Relaxed crystal structures

Gd4Co3Ga16 (P4/mmm), relaxed in r2SCAN:
{"group": "P4/mmm", "cell": {"a": 5.999, "c": 11.057}, "sites": [["Gd", "4i", 0, 0.5, 0.1956], ["Co", "1a", 0, 0, 0], ["Co", "2e", 0, 0.5, 0.5], ["Ga", "2g", 0, 0, 0.2194], ["Ga", "2h", 0.5, 0.5, 0.1929], ["Ga", "4j", 0.281, 0.281, 0], ["Ga", "8r", 0.249, 0.249, 0.3858]]}

CrCoGa2 (Fm-3m), relaxed in r2SCAN:
{"group": "Fm-3m", "cell": {"a": 5.926}, "sites": [["Ga", "8c", 0.25, 0.25, 0.25], ["Cr", "4a", 0, 0, 0], ["Co", "4b", 0.5, 0.5, 0.5]]}
